Relaxed point defects in CdSnSbAs (Cc)

Each is one defect in a periodic cell, named by the atoms that it adds and removes. Nearby atoms may have rearranged, and its site needn't be the most stable one. Unless it was free, the lattice is the bulk crystal's, which may come from another functional.

As in place of one Sb atom (As13Cd12Sb11Sn12, charge +2), relaxed in r2SCAN+rVV10:
48
Lattice="-4.4094 -8.9508 6.1881 4.4094 -8.9508 -6.1881 9.0145 -4.4754 6.2248" pbc="T T T"
Sb 4.547 -10.1 -4.653
Sn 6.85 -9.986 -3.053
Sb 6.771 -12.347 -1.571
As 2.329 -12.392 -1.513
As 2.371 -6.847 -1.167
As 2.44 -4.296 -1.108
Sn 0.144 -12.424 -0.076
Sn 9.129 -12.422 -0.057
Cd 4.488 -12.105 0.005
Sn 4.671 -7.686 0.047
Sn 0.156 -3.613 0.115
Sb 0.276 -10.055 1.411
Sb 8.951 -10.062 1.426
As 0.206 -14.533 1.47
Sb 4.591 -14.47 1.521
As 9.018 -14.49 1.545
As 4.547 -9.918 1.456
As 0.024 -5.716 1.644
Sb 4.696 -5.51 1.783
Sn 11.373 -9.982 2.771
Cd 11.158 -15.04 2.89
Cd 6.702 -19.162 3.051
Cd 2.298 -14.642 3.094
Sn 6.905 -14.437 3.105
Cd 6.663 -10.155 3.051
Sn 2.511 -9.951 3.111
Cd 2.214 -5.74 3.095
Sn -2.09 -5.59 3.165
Sn 7.084 -5.518 3.222
As 2.32 -16.769 4.608
Sb 6.835 -16.808 4.587
Sb 2.431 -12.312 4.622
As 6.858 -12.289 4.598
Sb 6.913 -7.89 4.687
As 2.421 -7.842 4.656
Sb -2.091 -7.896 4.755
Cd 4.495 -16.645 6.103
Cd 9.016 -12.18 6.102
Cd 8.944 -21.177 6.24
Sn 4.763 -12.389 6.201
Sn 0.309 -7.88 6.213
Cd 4.558 -7.702 6.207
Cd 0.246 -12.197 6.337
As 4.692 -14.563 7.713
Sb 4.647 -10.056 7.746
As 0.136 -10 7.738
Cd 6.935 -14.283 9.004
As 2.468 -12.294 10.84

As in place of one Sb atom (As25Cd24Sb23Sn24), relaxed in r2SCAN+rVV10:
96
Lattice="-13.4891 0 -6.237 0.1305 -8.9508 12.4006 0.1305 8.9508 12.4006" pbc="T T T"
Sb -13.375 -1.105 -4.662
Sn -11.023 -1.034 -3.131
As -11.134 1.093 -1.582
Sb -6.635 1.1 -1.553
Sn -13.316 1.052 -0.101
Sn -4.276 1.016 -0.01
Cd -8.987 1.234 -0.023
As -13.336 -1.071 1.472
Sb -8.823 -1.116 1.522
Sb -13.322 3.373 1.492
As -8.833 3.381 1.519
As -4.315 -1.083 1.579
Cd -11.193 -1.234 3.043
Sn -10.961 -5.504 3.071
Sn -6.477 -1.025 3.08
Cd -6.69 3.239 3.074
Sn -10.971 3.438 3.059
Cd -2.192 -1.079 3.202
As -11.056 -3.369 4.615
Sb -6.559 -3.367 4.639
As -2.091 -3.338 4.628
Sb -11.012 1.099 4.623
As -6.51 1.105 4.626
As -11.045 5.571 4.619
As -2.033 1.16 4.659
Cd -4.291 1.227 6.103
Sn -13.175 -3.472 6.188
Sn -4.206 -3.453 6.187
Cd -8.907 -3.234 6.165
Cd 0.04 -3.235 6.192
Sn -8.649 1.029 6.169
Sn -13.175 5.502 6.175
Sn -4.202 5.497 6.193
Cd -8.899 5.714 6.173
As -13.245 -5.611 7.744
Sb -8.755 -5.578 7.719
As -4.288 -5.579 7.74
Sb -13.227 -1.116 7.716
As -8.753 -1.101 7.719
Sb -4.275 -1.089 7.707
As -13.237 3.369 7.715
Sb -8.752 3.369 7.721
As -4.279 3.353 7.713
As -8.761 7.851 7.726
Cd -11.086 -5.72 9.275
Cd -2.146 -5.718 9.293
Sn -6.417 -5.509 9.286
Cd -6.607 -1.235 9.273
Sn -10.882 -1.026 9.267
Sn -1.948 -1.039 9.293
Cd -11.092 3.236 9.266
Cd -2.158 3.237 9.294
Sn -6.402 3.431 9.276
Cd -6.619 7.71 9.284
As -2.014 -7.854 10.843
Sb -10.96 -3.37 10.82
As -6.469 -3.374 10.832
As -10.96 1.101 10.815
Sb -6.485 1.099 10.844
As -2.005 1.097 10.836
Sb -10.966 5.575 10.829
As -6.466 5.571 10.831
Sb -2.021 5.577 10.85
Sb -2.016 -3.381 10.851
Cd 0.122 -7.73 12.406
Sn -8.612 -3.44 12.368
Cd -4.34 -3.253 12.41
Sn -13.093 1.033 12.357
Sn -4.133 1.022 12.387
Cd -8.826 1.241 12.375
Cd 0.131 1.229 12.401
Sn -8.611 5.497 12.367
Cd -4.34 5.735 12.415
As -13.168 -1.091 13.913
Sb -8.689 -1.105 13.924
As -4.217 -1.102 13.945
Sb -13.168 3.371 13.907
As -8.699 3.377 13.927
Sb -4.219 3.366 13.933
Sb -4.192 -5.608 13.964
Cd -2.075 -1.26 15.504
Cd -11.03 -1.239 15.472
Sn -6.35 -1.031 15.487
Cd -6.558 3.24 15.482
Sn -1.881 3.467 15.493
Sn -1.871 -5.601 15.565
Sb -6.423 -3.374 17.04
As -1.946 -3.415 17.044
Sb -10.9 1.103 17.028
As -6.421 1.103 17.029
Sb -1.951 1.111 17.042
Cd 0.189 -3.225 18.597
Sn -8.551 1.029 18.576
Cd -4.285 1.237 18.588
Sb -4.148 -1.107 20.137
Sn -1.808 -1.034 21.697

As in place of one Sb atom (As13Cd12Sb11Sn12), relaxed in HSE06:
48
Lattice="-4.4094 -8.9508 6.1881 4.4094 -8.9508 -6.1881 9.0145 -4.4754 6.2248" pbc="T T T"
Sb 4.537 -10.063 -4.624
Sn 6.879 -9.984 -3.09
Cd 2.219 -10.034 -3.009
Sn 2.407 -5.59 -3.028
As 2.286 -12.306 -1.566
Sb 6.812 -12.31 -1.541
As 2.388 -7.783 -1.549
Sn 4.582 -7.883 -0.052
Cd 0.111 -7.732 -0.106
Sn 0.18 -12.414 0.022
Sn 9.139 -12.398 0.03
Cd 4.446 -12.193 -0.023
Sn 0.188 -3.44 0.006
Sb 4.624 -14.524 1.55
Sb 0.142 -10.045 1.52
As 4.552 -10.012 1.495
As 0.115 -5.588 1.507
Sb 4.59 -5.575 1.535
As 0.108 -14.555 1.56
As 9.097 -14.507 1.592
Sb 9.109 -10.082 1.593
Cd 6.738 -19.135 3.109
Cd 2.287 -14.665 3.095
Sn 6.951 -14.454 3.117
Cd 6.713 -10.175 3.058
Sn 2.466 -9.974 3.1
Cd 2.256 -5.699 3.09
Sn -2.006 -5.495 3.078
Sn 6.931 -5.516 3.098
As 2.347 -16.817 4.648
As -2.095 -12.357 4.635
Sb 2.438 -12.308 4.638
As 6.887 -12.314 4.638
Sb -2.061 -7.83 4.624
As 2.391 -7.847 4.647
Sb 6.884 -7.846 4.642
Sb 6.871 -16.788 4.663
Cd 9.011 -21.168 6.201
Cd 4.52 -16.686 6.208
Sn 4.769 -12.384 6.212
Cd 0.079 -12.183 6.169
Sn 0.265 -7.903 6.196
Cd 4.556 -7.702 6.211
As 4.655 -14.52 7.74
As 0.182 -10.034 7.726
Sb 4.674 -10.055 7.754
Cd 6.815 -14.669 9.3
As 2.434 -12.345 10.836

As in place of one Sb atom (As13Cd12Sb11Sn12, charge +2), relaxed in HSE06:
48
Lattice="-4.4094 -8.9508 6.1881 4.4094 -8.9508 -6.1881 9.0145 -4.4754 6.2248" pbc="T T T"
Sb 4.555 -10.117 -4.658
Sn 6.845 -9.984 -3.059
Sb 6.785 -12.33 -1.57
As 2.317 -12.41 -1.517
As 2.377 -6.839 -1.139
As 2.422 -4.31 -1.088
Sn 0.142 -12.413 -0.074
Sn 9.129 -12.419 -0.05
Cd 4.491 -12.119 0.005
Sn 4.676 -7.691 0.055
Sn 0.143 -3.614 0.124
Sb 0.275 -10.056 1.418
Sb 8.968 -10.068 1.434
As 0.188 -14.524 1.465
Sb 4.598 -14.485 1.521
As 9.009 -14.492 1.54
As 4.538 -9.92 1.461
As 0.036 -5.71 1.641
Sb 4.684 -5.516 1.76
Sn 11.374 -9.991 2.791
Cd 11.161 -15.058 2.872
Cd 6.714 -19.156 3.056
Cd 2.299 -14.63 3.09
Sn 6.901 -14.439 3.1
Cd 6.67 -10.142 3.056
Sn 2.503 -9.952 3.111
Cd 2.224 -5.731 3.109
Sn -2.085 -5.585 3.143
Sn 7.063 -5.521 3.207
As 2.315 -16.771 4.607
Sb 6.847 -16.793 4.587
Sb 2.45 -12.301 4.621
As 6.842 -12.297 4.596
Sb -2.081 -7.865 4.738
As 2.405 -7.853 4.662
Sb 6.927 -7.873 4.685
Cd 4.504 -16.652 6.105
Cd 9.007 -12.188 6.108
Cd 8.958 -21.191 6.235
Sn 4.761 -12.377 6.209
Sn 0.297 -7.89 6.217
Cd 4.566 -7.716 6.202
Cd 0.257 -12.202 6.333
As 4.676 -14.548 7.71
As 0.134 -10.003 7.745
Sb 4.655 -10.059 7.751
Cd 6.934 -14.251 8.988
As 2.462 -12.31 10.841

As in place of one Sb atom (As13Cd12Sb11Sn12, charge -2), relaxed in HSE06:
48
Lattice="-4.4094 -8.9508 6.1881 4.4094 -8.9508 -6.1881 9.0145 -4.4754 6.2248" pbc="T T T"
Sb 4.539 -10.001 -4.574
Sn 6.891 -9.969 -3.078
Cd 2.179 -10.011 -3.003
Sn 2.388 -5.616 -2.998
As 2.404 -12.266 -1.631
Sb 6.845 -12.304 -1.539
As 2.382 -7.839 -1.506
As 2.27 -3.397 -1.517
Cd 0.126 -7.769 -0.108
Cd 0.06 -16.67 -0.018
Sn 0.3 -12.413 -0.026
Sn 9.172 -12.362 0.018
Cd 4.488 -12.198 0.016
Sn 4.555 -7.98 -0.015
Sn 0.181 -3.397 0.062
As 0.064 -14.516 1.531
As 9.112 -14.501 1.539
Sb 0.116 -10.079 1.531
As 0.102 -5.596 1.501
Sb 4.58 -5.615 1.549
Sb 4.619 -14.528 1.58
As 4.543 -10.077 1.604
Sb 9.082 -10.051 1.573
Cd 6.745 -19.079 3.138
Cd 2.213 -14.689 3.065
Sn 6.975 -14.452 3.11
Cd 6.728 -10.219 3.086
Sn 2.421 -10.009 3.134
Cd 2.24 -5.7 3.091
Sn -1.993 -5.497 3.094
Sn 6.901 -5.503 3.124
Sb -2.024 -7.863 4.593
Sb 6.907 -7.853 4.645
As 2.33 -16.812 4.654
Sb 6.929 -16.753 4.703
Sb 2.394 -12.356 4.667
As 6.87 -12.337 4.678
As 2.384 -7.851 4.656
Cd 4.509 -16.678 6.181
Sn 4.733 -12.401 6.226
Cd 0.036 -12.215 6.19
Sn 0.261 -7.9 6.214
Cd 4.57 -7.725 6.186
As 0.199 -10.042 7.732
As 4.624 -14.535 7.765
Sb 4.685 -10.052 7.771
Cd 6.796 -14.724 9.295
As 2.484 -12.309 10.842

As in place of one Sb atom (As13Cd12Sb11Sn12, charge -1, atomic moments summing to 0.6 μB), relaxed in HSE06:
48
Lattice="-4.4094 -8.9508 6.1881 4.4094 -8.9508 -6.1881 9.0145 -4.4754 6.2248" pbc="T T T"
Sb 4.539 -10.035 -4.621
Sn 6.881 -9.976 -3.094
Cd 2.2 -10.054 -3.029
Sn 2.391 -5.615 -3.027
As 2.341 -12.303 -1.61
Sb 6.824 -12.309 -1.552
As 2.391 -7.833 -1.553
Cd 0.137 -7.753 -0.127
Cd 0.025 -16.676 -0.033
Sn 0.237 -12.416 -0.01
Sn 9.15 -12.383 0.014
Cd 4.465 -12.192 -0.014
Sn 4.561 -7.938 -0.042
Sn 0.196 -3.42 0.015
As 0.083 -14.538 1.539
Sb 0.131 -10.061 1.512
As 4.549 -10.05 1.544
As 0.118 -5.596 1.484
Sb 4.586 -5.595 1.529
Sb 4.614 -14.525 1.554
As 9.096 -14.509 1.556
Sb 9.088 -10.068 1.568
Cd 6.746 -19.113 3.113
Cd 2.246 -14.683 3.073
Sn 6.955 -14.457 3.103
Cd 6.72 -10.201 3.067
Sn 2.441 -9.997 3.106
Cd 2.251 -5.7 3.08
Sn -1.99 -5.509 3.068
Sn 6.917 -5.514 3.096
As 2.333 -16.817 4.646
As -2.106 -12.36 4.637
Sb 2.418 -12.335 4.644
As 6.884 -12.33 4.65
Sb -2.043 -7.852 4.599
As 2.386 -7.853 4.638
Sb 6.9 -7.849 4.633
Sb 6.898 -16.776 4.671
Cd 4.513 -16.683 6.183
Sn 4.754 -12.395 6.207
Cd 0.062 -12.194 6.174
Sn 0.263 -7.902 6.195
Cd 4.563 -7.716 6.184
As 4.644 -14.53 7.741
Sb 4.684 -10.058 7.75
As 0.19 -10.035 7.723
Cd 6.812 -14.703 9.286
As 2.455 -12.334 10.829

One Sn vacancy (As12Cd12Sb12Sn11, charge -2), relaxed in r2SCAN+rVV10:
47
Lattice="-4.4094 -8.9508 6.1881 4.4094 -8.9508 -6.1881 9.0145 -4.4754 6.2248" pbc="T T T"
Sb 4.503 -10.07 -4.69
Sn 6.834 -10.1 -3.057
Sb 2.336 -7.771 -1.715
As 2.261 -12.329 -1.564
As 6.771 -7.933 -1.516
Sb 6.903 -12.346 -1.402
As 10.934 -12.472 -1.234
Cd 4.456 -12.146 -0.086
Sn 0.164 -3.488 -0.058
Sn 4.603 -7.845 -0.005
Sn 0.166 -12.42 0.057
Sn 8.935 -11.746 0.612
As 8.983 -14.373 1.475
Sb 0.134 -10.009 1.514
As 4.634 -10.008 1.495
As 0.093 -14.547 1.638
Sb 4.62 -14.503 1.558
As 0.149 -5.595 1.553
Sb 4.654 -5.585 1.652
Cd 7.155 -10.386 2.564
Sb 11.14 -9.863 2.916
Cd 11.104 -14.697 3.021
Cd 2.302 -14.708 3.135
Cd -2.167 -10.223 3.135
Sn 2.507 -9.985 3.073
Sn -2.02 -5.536 3.086
Cd 6.771 -19.449 3.245
Sn 6.972 -14.571 3.154
Cd 2.282 -5.705 3.162
Sn 6.999 -5.552 3.307
Sb 6.925 -8.175 4.446
As 6.898 -12.291 4.484
Sb 6.838 -16.987 4.705
As -2.008 -12.373 4.69
Sb 2.44 -12.326 4.651
Sb -2.131 -7.851 4.701
As 2.398 -7.883 4.676
Cd 4.511 -16.349 6.093
Cd 9.008 -12.159 6.108
Cd 4.656 -7.676 6.142
Cd 8.836 -21.093 6.171
Sn 4.844 -12.354 6.167
Sn 0.256 -7.929 6.241
Cd 0.136 -12.193 6.275
As 4.69 -14.42 7.809
As 0.209 -10.041 7.823
Sb 4.615 -10.03 7.777

One Sn vacancy (As12Cd12Sb12Sn11), relaxed in r2SCAN+rVV10:
47
Lattice="-4.4094 -8.9508 6.1881 4.4094 -8.9508 -6.1881 9.0145 -4.4754 6.2248" pbc="T T T"
Sb 4.517 -10.051 -4.643
Sn 6.85 -10.098 -3.062
Sb 2.353 -7.781 -1.721
As 2.309 -12.34 -1.559
Sb 6.949 -12.376 -1.463
As 6.77 -7.948 -1.526
As 11.166 -12.382 -1.398
Cd 4.527 -12.239 -0.112
Cd 0.087 -7.695 -0.067
Sn 0.213 -12.437 0.047
Sn 4.626 -7.852 -0.011
Sn 0.295 -3.445 0.01
Sn 9.14 -11.945 0.364
As 4.512 -10.065 1.437
As 9.037 -14.434 1.474
Sb 0.116 -10.042 1.512
As 0.146 -5.587 1.533
As 0.065 -14.555 1.623
Sb 4.582 -14.527 1.556
Sb 4.58 -5.562 1.605
Sb 11.121 -9.88 2.912
Cd 6.764 -19.288 3.145
Cd 2.26 -14.733 3.127
Cd 11.122 -14.719 3.06
Sn 6.959 -14.544 3.081
Cd -2.167 -10.221 3.146
Sn 2.443 -10.011 3.099
Sn -2.004 -5.522 3.076
Cd 6.423 -10.21 3.221
Cd 2.236 -5.732 3.162
Sn 6.919 -5.476 3.162
Sb 2.427 -12.363 4.649
As 6.92 -12.393 4.625
Sb 6.983 -7.871 4.625
Sb 6.892 -16.898 4.684
As -1.976 -12.379 4.655
As 2.405 -7.894 4.663
Sb -2.081 -7.848 4.654
Cd 4.512 -16.409 6.034
Cd 8.973 -21.119 6.193
Sn 4.785 -12.394 6.205
Cd 0.131 -12.162 6.249
Sn 0.269 -7.932 6.219
Cd 4.6 -7.674 6.168
Sb 4.663 -10.034 7.737
As 4.676 -14.519 7.818
As 0.191 -10.034 7.791

One Sn vacancy (As12Cd12Sb12Sn11, charge -1, atomic moments summing to 0.5 μB), relaxed in r2SCAN+rVV10:
47
Lattice="-4.4094 -8.9508 6.1881 4.4094 -8.9508 -6.1881 9.0145 -4.4754 6.2248" pbc="T T T"
Sb 4.501 -10.06 -4.678
Sn 6.837 -10.092 -3.068
Sb 2.345 -7.763 -1.694
As 2.264 -12.328 -1.563
Sb 6.853 -12.371 -1.458
As 6.77 -7.936 -1.523
As 10.973 -12.408 -1.239
Cd 4.444 -12.152 -0.076
Sn 4.622 -7.85 0.001
Sn 0.206 -3.47 -0.04
Sn 0.183 -12.421 0.066
Sn 8.865 -11.887 0.549
As 9.002 -14.438 1.482
Sb 0.155 -10.02 1.53
As 4.634 -10.019 1.495
As 0.139 -5.594 1.537
As 0.094 -14.546 1.641
Sb 4.61 -14.503 1.554
Sb 4.622 -5.562 1.625
Cd 7.103 -10.394 2.625
Sb 11.147 -9.869 2.921
Cd 2.299 -14.712 3.134
Cd 11.118 -14.684 3.053
Sn 6.96 -14.579 3.138
Cd -2.157 -10.216 3.135
Sn 2.519 -9.994 3.094
Cd 2.263 -5.735 3.142
Sn -2.013 -5.529 3.088
Cd 6.752 -19.378 3.228
Sn 6.939 -5.501 3.273
Sb 6.973 -8.096 4.449
As 6.923 -12.333 4.524
Sb 6.844 -16.945 4.733
As -1.998 -12.374 4.671
Sb 2.442 -12.337 4.654
As 2.403 -7.885 4.674
Sb -2.12 -7.849 4.688
Cd 4.485 -16.355 6.095
Cd 9.035 -12.175 6.136
Cd 4.662 -7.702 6.118
Cd 8.876 -21.096 6.189
Sn 4.83 -12.351 6.172
Sn 0.259 -7.923 6.234
Cd 0.131 -12.171 6.257
As 4.673 -14.433 7.834
As 0.202 -10.035 7.809
Sb 4.628 -10.025 7.777

One Sn vacancy (As12Cd12Sb12Sn11, charge +2), loosely relaxed in r2SCAN+rVV10:
47
Lattice="-4.4094 -8.9508 6.1881 4.4094 -8.9508 -6.1881 9.0145 -4.4754 6.2248" pbc="T T T"
Sb 4.551 -10.005 -4.626
Sn 6.902 -10.039 -3.072
Sb 2.396 -5.814 -2.844
As 2.324 -12.365 -1.475
Sb 6.86 -12.356 -1.526
Cd -0.004 -16.591 0.029
Sn 0.14 -12.403 0.014
Cd 4.523 -12.279 -0.016
Sn 0.21 -3.4 -0.031
Sn 9.185 -12.32 0.058
Sn 5.077 -7.976 0.277
Sb 0.196 -10.04 1.513
As 0.16 -5.519 1.535
Sb 4.575 -14.572 1.579
As 0.011 -14.489 1.627
As 9.019 -14.459 1.567
As 4.592 -10.139 1.566
Sb 9.195 -9.976 1.603
Sb 4.596 -5.564 1.574
Cd 11.163 -15.024 2.906
Cd 6.721 -19.186 3.07
Cd 2.213 -14.611 3.082
Sn 6.913 -14.464 3.137
Cd 6.82 -10.128 3.075
Cd 2.266 -5.76 3.124
Sn -1.992 -5.528 3.104
Sn 2.478 -9.955 3.159
Sn 6.979 -5.473 3.153
As -2.11 -12.378 4.519
As 2.426 -16.802 4.59
Sb 6.864 -16.829 4.616
As 6.802 -12.288 4.596
Sb 2.38 -12.313 4.662
Sb -2.092 -7.875 4.651
As 2.378 -7.844 4.693
Sb 6.856 -7.824 4.671
Cd -0.01 -12.217 6.117
Cd 4.585 -16.586 6.212
Sn 4.711 -12.328 6.223
Sn 0.241 -7.955 6.221
Cd 4.527 -7.663 6.214
Cd 8.691 -12.164 6.378
As 4.664 -14.467 7.744
As 0.173 -10.116 7.709
Sb 4.677 -9.996 7.771
Cd 6.831 -14.65 9.256
As 2.475 -12.302 10.874

One Sn vacancy (As12Cd12Sb12Sn11, charge +2), relaxed in HSE06:
47
Lattice="-4.4094 -8.9508 6.1881 4.4094 -8.9508 -6.1881 9.0145 -4.4754 6.2248" pbc="T T T"
Sb 4.56 -10.028 -4.633
Sn 6.894 -10.044 -3.074
Sb 2.386 -5.755 -2.895
As 2.313 -12.383 -1.48
Sb 6.869 -12.343 -1.524
Cd 0 -16.609 0.02
Sn 0.137 -12.401 0.01
Cd 4.526 -12.293 -0.021
Sn 0.201 -3.406 -0.034
Sn 9.183 -12.323 0.059
Sn 5.129 -7.979 0.321
Sb 0.203 -10.055 1.516
As 0.144 -5.516 1.539
Sb 4.582 -14.582 1.582
As 0.007 -14.484 1.616
As 9.015 -14.457 1.571
As 4.582 -10.137 1.571
Sb 9.194 -9.98 1.593
Sb 4.607 -5.569 1.581
Cd 11.17 -15.03 2.903
Cd 6.732 -19.169 3.073
Cd 2.218 -14.595 3.083
Sn 6.909 -14.466 3.137
Cd 6.827 -10.122 3.082
Cd 2.269 -5.747 3.127
Sn -2.002 -5.537 3.104
Sn 6.973 -5.477 3.15
Sn 2.47 -9.951 3.162
As -2.117 -12.372 4.526
As 2.411 -16.81 4.588
Sb 6.87 -16.812 4.623
As 6.789 -12.297 4.6
Sb -2.082 -7.867 4.649
Sb 2.392 -12.296 4.659
As 2.371 -7.846 4.697
Sb 6.865 -7.812 4.666
Cd 0.004 -12.223 6.117
Cd 4.588 -16.591 6.212
Sn 4.705 -12.327 6.223
Sn 0.233 -7.953 6.223
Cd 4.537 -7.674 6.218
Cd 8.679 -12.178 6.39
As 4.653 -14.461 7.743
As 0.166 -10.107 7.715
Sb 4.687 -10.011 7.77
Cd 6.836 -14.64 9.251
As 2.463 -12.308 10.867

One Sn vacancy (As12Cd12Sb12Sn11), loosely relaxed in HSE06:
47
Lattice="-4.4094 -8.9508 6.1881 4.4094 -8.9508 -6.1881 9.0145 -4.4754 6.2248" pbc="T T T"
Sb 4.523 -10.06 -4.644
Sn 6.846 -10.096 -3.069
Sb 2.365 -7.765 -1.714
As 2.296 -12.347 -1.558
Sb 6.941 -12.366 -1.475
As 6.758 -7.95 -1.532
As 11.166 -12.387 -1.414
Cd 4.525 -12.247 -0.106
Cd 0.087 -7.704 -0.072
Sn 0.204 -12.431 0.046
Sn 4.622 -7.855 -0.012
Sn 0.283 -3.447 0.011
Sn 9.136 -11.97 0.342
As 4.503 -10.057 1.443
As 9.03 -14.442 1.482
Sb 0.126 -10.051 1.514
As 0.135 -5.586 1.532
As 0.064 -14.545 1.621
Sb 4.591 -14.538 1.56
Sb 4.59 -5.575 1.602
Sb 11.175 -9.893 2.962
Cd 6.769 -19.273 3.143
Cd 2.266 -14.72 3.129
Cd 11.131 -14.707 3.063
Sn 6.955 -14.545 3.079
Cd -2.163 -10.21 3.145
Sn 2.437 -10.011 3.1
Sn -2.008 -5.521 3.075
Cd 6.417 -10.2 3.232
Cd 2.242 -5.726 3.159
Sn 6.92 -5.48 3.154
As 6.901 -12.403 4.626
Sb 2.442 -12.346 4.647
Sb 6.985 -7.856 4.624
Sb 6.898 -16.879 4.68
As -1.986 -12.378 4.661
As 2.392 -7.901 4.663
Sb -2.069 -7.833 4.656
Cd 4.512 -16.411 6.027
Cd 8.977 -21.131 6.191
Sn 4.778 -12.387 6.21
Cd 0.141 -12.177 6.246
Sn 0.266 -7.93 6.225
Cd 4.601 -7.686 6.167
Sb 4.674 -10.043 7.74
As 4.67 -14.51 7.811
As 0.184 -10.035 7.787

One Sn vacancy (As12Cd12Sb12Sn11, charge -1, atomic moments summing to 0.5 μB), loosely relaxed in HSE06:
47
Lattice="-4.4094 -8.9508 6.1881 4.4094 -8.9508 -6.1881 9.0145 -4.4754 6.2248" pbc="T T T"
Sb 4.506 -10.075 -4.678
Sn 6.829 -10.088 -3.073
Sb 2.355 -7.747 -1.688
As 2.256 -12.333 -1.563
Sb 6.851 -12.356 -1.468
As 6.757 -7.935 -1.527
As 10.98 -12.407 -1.257
Cd 4.447 -12.166 -0.073
Sn 4.616 -7.853 -0.002
Sn 0.203 -3.472 -0.041
Sn 0.179 -12.418 0.062
Sn 8.86 -11.909 0.532
As 8.996 -14.444 1.493
Sb 0.163 -10.036 1.532
As 4.614 -10.014 1.493
As 0.126 -5.589 1.536
As 0.088 -14.533 1.642
Sb 4.618 -14.521 1.559
Sb 4.629 -5.577 1.618
Cd 7.087 -10.392 2.642
Sb 11.196 -9.883 2.972
Cd 2.303 -14.698 3.135
Cd 11.127 -14.67 3.058
Sn 6.957 -14.577 3.136
Cd -2.156 -10.201 3.133
Sn 2.509 -9.996 3.096
Cd 2.266 -5.727 3.138
Sn -2.019 -5.525 3.087
Cd 6.757 -19.357 3.22
Sn 6.935 -5.502 3.262
As 6.912 -12.349 4.538
Sb 6.983 -8.069 4.455
Sb 6.857 -16.925 4.725
As -2.004 -12.37 4.673
Sb 2.459 -12.324 4.656
As 2.391 -7.891 4.673
Sb -2.112 -7.832 4.685
Cd 4.489 -16.356 6.081
Cd 9.043 -12.186 6.138
Cd 4.663 -7.713 6.117
Cd 8.882 -21.107 6.193
Sn 4.827 -12.351 6.181
Sn 0.252 -7.925 6.235
Cd 0.142 -12.184 6.252
As 4.665 -14.431 7.827
As 0.19 -10.036 7.804
Sb 4.642 -10.038 7.774

One Sn vacancy (As12Cd12Sb12Sn11, charge -4), loosely relaxed in HSE06:
47
Lattice="-4.4094 -8.9508 6.1881 4.4094 -8.9508 -6.1881 9.0145 -4.4754 6.2248" pbc="T T T"
Sb 4.491 -10.012 -4.583
Sn 6.861 -9.966 -3.071
Cd 2.136 -9.954 -2.914
Sb 2.452 -7.335 -1.97
As 2.21 -3.653 -1.799
As 2.292 -12.289 -1.58
Sb 6.837 -12.336 -1.558
As 11.254 -12.341 -1.424
Cd 0.235 -7.733 -0.26
Sn 4.512 -7.989 -0.123
Sn 0.319 -3.315 -0.064
Cd 4.467 -12.21 -0.02
Sn 0.251 -12.533 0.127
Cd 0.032 -16.482 0.176
Sn 9.096 -12.274 0.157
Sb 4.646 -5.608 1.441
As 0.132 -5.541 1.408
Sb 0.15 -10.02 1.462
Sb 4.568 -14.557 1.595
As 9.042 -14.526 1.577
As 4.633 -10.052 1.552
As -0.233 -14.455 1.841
Sb 9.5 -10.173 1.955
Cd 2.109 -14.756 3.036
Cd 6.901 -10.145 2.982
Cd 2.295 -5.698 2.99
Sn 2.468 -10.017 3.066
Sn -1.941 -5.463 3.055
Sn 6.9 -5.476 3.138
Cd 6.724 -19.134 3.199
Sn 6.924 -14.492 3.155
Cd -2.139 -10.26 3.191
Sb 2.382 -12.347 4.638
As 6.854 -12.317 4.644
As 2.373 -7.859 4.611
Sb -2.102 -7.792 4.644
As 2.423 -16.841 4.741
Sb 6.907 -7.824 4.673
Sb 6.883 -16.788 4.783
Cd -0.152 -12.182 6.009
Sn 4.727 -12.438 6.224
Sn 0.249 -7.924 6.201
Cd 4.54 -7.733 6.197
Cd 4.531 -16.915 6.45
As 0.178 -10.091 7.717
As 4.66 -14.552 7.803
Sb 4.668 -10.086 7.788

One Sn vacancy (As12Cd12Sb12Sn11, charge -2), loosely relaxed in HSE06:
47
Lattice="-4.4094 -8.9508 6.1881 4.4094 -8.9508 -6.1881 9.0145 -4.4754 6.2248" pbc="T T T"
Sb 4.507 -10.081 -4.69
Sn 6.827 -10.098 -3.063
Sb 2.348 -7.75 -1.707
As 2.252 -12.334 -1.564
As 6.753 -7.934 -1.525
Sb 6.897 -12.329 -1.407
As 10.935 -12.475 -1.248
Cd 4.456 -12.158 -0.08
Sn 0.17 -3.49 -0.052
Sn 4.597 -7.848 -0.004
Sn 0.165 -12.42 0.056
Sn 8.925 -11.754 0.605
As 8.977 -14.373 1.484
Sb 0.144 -10.026 1.518
As 4.61 -10.003 1.497
As 0.087 -14.537 1.641
Sb 4.625 -14.52 1.562
As 0.138 -5.593 1.554
Sb 4.658 -5.596 1.643
Cd 7.14 -10.39 2.581
Cd 11.11 -14.681 3.027
Sb 11.182 -9.88 2.958
Cd 2.306 -14.692 3.137
Sn 6.967 -14.57 3.148
Cd -2.166 -10.211 3.131
Sn 2.497 -9.987 3.08
Sn -2.024 -5.532 3.086
Cd 6.778 -19.433 3.24
Cd 2.289 -5.692 3.161
Sn 6.998 -5.549 3.287
As 6.888 -12.313 4.5
Sb 6.943 -8.147 4.455
Sb 6.858 -16.965 4.698
As -2.014 -12.375 4.686
Sb 2.452 -12.311 4.656
As 2.384 -7.886 4.675
Sb -2.122 -7.836 4.697
Cd 4.515 -16.356 6.067
Cd 9.017 -12.172 6.11
Cd 4.657 -7.682 6.14
Cd 8.839 -21.104 6.171
Sn 4.838 -12.357 6.173
Sn 0.25 -7.93 6.244
Cd 0.141 -12.205 6.272
As 4.689 -14.427 7.792
As 0.198 -10.041 7.819
Sb 4.631 -10.045 7.774
